Relaxed structures from a DFT study of these cases:
- solid Ti(C14H18)(Me)2 (C14H18 has SMILES CC1=C(C)C2=C(C)C(C)=C(C)C2=C1C); molecular crystal, 4 formula units per primitive cell
- gaseous Ti(C14H18)(Me)2 (C14H18 has SMILES CC1=C(C)C2=C(C)C(C)=C(C)C2=C1C); 4 formula units per primitive cell

They can include metastable forms, forms that only their symmetry keeps from distorting, and reference structures, such as a clean host or a free molecule. Many lattices were held, and may come from another functional.

The crystal (TiC16H24), relaxed in rev-vdW-DF2 with the lattice free:
{"group": "P2_1/c", "cell": {"a": 9.424, "b": 9.972, "c": 17.139, "beta": 116.56}, "sites": [["C", "4e", 0.0361, 0.2195, 0.1909], ["C", "4e", 0.048, 0.1818, 0.0439], ["C", "4e", 0.1213, 0.1941, 0.1366], ["C", "4e", 0.1244, 0.1305, 0.9195], ["C", "4e", 0.1247, 0.7016, 0.5149], ["C", "4e", 0.1631, 0.1525, 0.0135], ["C", "4e", 0.2114, 0.5016, 0.163], ["C", "4e", 0.2809, 0.0599, 0.486], ["C", "4e", 0.289, 0.1689, 0.1669], ["C", "4e", 0.315, 0.141, 0.0898], ["C", "4e", 0.3169, 0.6636, 0.7709], ["C", "4e", 0.4238, 0.2449, 0.228], ["C", "4e", 0.4485, 0.6885, 0.4495], ["C", "4e", 0.4551, 0.2099, 0.8175], ["C", "4e", 0.4664, 0.1987, 0.1059], ["C", "4e", 0.4703, 0.7393, 0.8104], ["H", "4e", 0.0194, 0.1253, 0.22], ["H", "4e", 0.0425, 0.0449, 0.8921], ["H", "4e", 0.0665, 0.2189, 0.8791], ["H", "4e", 0.0822, 0.7375, 0.8486], ["H", "4e", 0.0997, 0.5498, 0.1158], ["H", "4e", 0.1008, 0.2108, 0.7449], ["H", "4e", 0.1445, 0.7315, 0.5807], ["H", "4e", 0.167, 0.0076, 0.4466], ["H", "4e", 0.1769, 0.721, 0.99], ["H", "4e", 0.1915, 0.6077, 0.5218], ["H", "4e", 0.1998, 0.0202, 0.7229], ["H", "4e", 0.2163, 0.734, 0.7405], ["H", "4e", 0.2317, 0.1091, 0.9116], ["H", "4e", 0.2988, 0.6059, 0.8207], ["H", "4e", 0.3089, 0.5755, 0.1802], ["H", "4e", 0.3094, 0.121, 0.4413], ["H", "4e", 0.3116, 0.593, 0.7203], ["H", "4e", 0.3453, 0.208, 0.8251], ["H", "4e", 0.3513, 0.6142, 0.4219], ["H", "4e", 0.3751, 0.5174, 0.015], ["H", "4e", 0.3948, 0.7151, 0.9533], ["H", "4e", 0.4623, 0.7208, 0.1324], ["H", "4e", 0.4725, 0.1566, 0.9837], ["H", "4e", 0.4915, 0.6089, 0.6672], ["Ti", "4e", 0.2649, 0.152, 0.5944]]}

A free molecule (16 C, 24 H and 1 Ti atoms), relaxed in rev-vdW-DF2:
41
pbc="F F F"
H 2.542 2.942 0.113
H 1.592 3.169 1.602
H 3.179 2.381 1.67
H -3.06 -2.342 -0.527
H -2.125 -2.553 -2.028
H -1.997 -3.748 -0.724
H -0.811 0.782 3.311
H 0.089 2.259 2.94
H 0.874 0.944 3.841
H 2.796 -0.119 -2.162
H 2.863 1.58 -1.665
H 3.944 0.389 -0.911
H -1.987 -0.817 2.808
H -3.063 -1.349 1.506
H -2.087 -2.537 2.397
H -0.206 -2.125 -3.033
H 1.437 -1.507 -2.81
H 1.042 -3.161 -2.308
H -2.396 1.394 1.531
H -2.956 1.315 -0.161
H -1.87 2.632 0.359
H -0.137 2.264 -2.314
H 0.527 0.769 -3.026
H -1.238 0.963 -2.845
C 2.258 2.477 1.068
C -2.093 -2.668 -0.936
C 0.173 1.165 3.015
C 2.921 0.544 -1.297
C -2.079 -1.518 1.971
C 0.657 -2.127 -2.351
C -2.087 1.551 0.488
C -0.257 1.161 -2.363
C 1.623 1.137 0.865
C -0.952 -1.914 -0.328
C 0.652 0.557 1.734
C 1.903 0.272 -0.233
C -0.962 -1.361 0.986
C 0.284 -1.64 -0.985
C 0.329 -0.745 1.194
C 1.112 -0.922 -0.041
Ti -0.437 0.506 -0.35

A free molecule (16 C, 24 H and 1 Ti atoms), relaxed in rev-vdW-DF2:
41
pbc="F F F"
H -1.937 1.314 -3.108
H -2.612 -0.316 -2.864
H -3.489 1.107 -2.273
H 2.47 -1.646 2.516
H 3.198 -0.048 2.213
H 2.229 -0.323 3.673
H -2.277 -2.629 0.108
H -2.782 -2.003 -1.468
H -3.714 -1.594 -0.012
H 0.117 3.482 -0.708
H -0.426 2.831 -2.264
H -1.597 3.566 -1.148
H -1.081 -2.883 1.778
H 0.677 -2.987 1.986
H -0.341 -2.361 3.301
H 2.855 1.957 1.387
H 1.697 2.991 0.537
H 1.647 2.879 2.308
H -0.044 -3.098 -0.664
H 1.657 -2.623 -0.915
H 0.455 -2.348 -2.205
H 2.875 0.275 -1.496
H 1.628 0.579 -2.735
H 2.044 1.853 -1.558
C -2.482 0.672 -2.401
C 2.305 -0.562 2.598
C -2.691 -1.75 -0.401
C -0.694 2.933 -1.201
C -0.209 -2.371 2.204
C 1.809 2.299 1.382
C 0.604 -2.327 -1.105
C 1.898 0.77 -1.675
C -1.779 0.583 -1.082
C 1.062 -0.137 1.878
C -1.849 -0.53 -0.193
C -0.937 1.604 -0.553
C -0.07 -0.977 1.672
C 0.854 1.15 1.299
C -1.056 -0.19 0.968
C -0.48 1.146 0.739
Ti 0.466 -0.29 -0.518
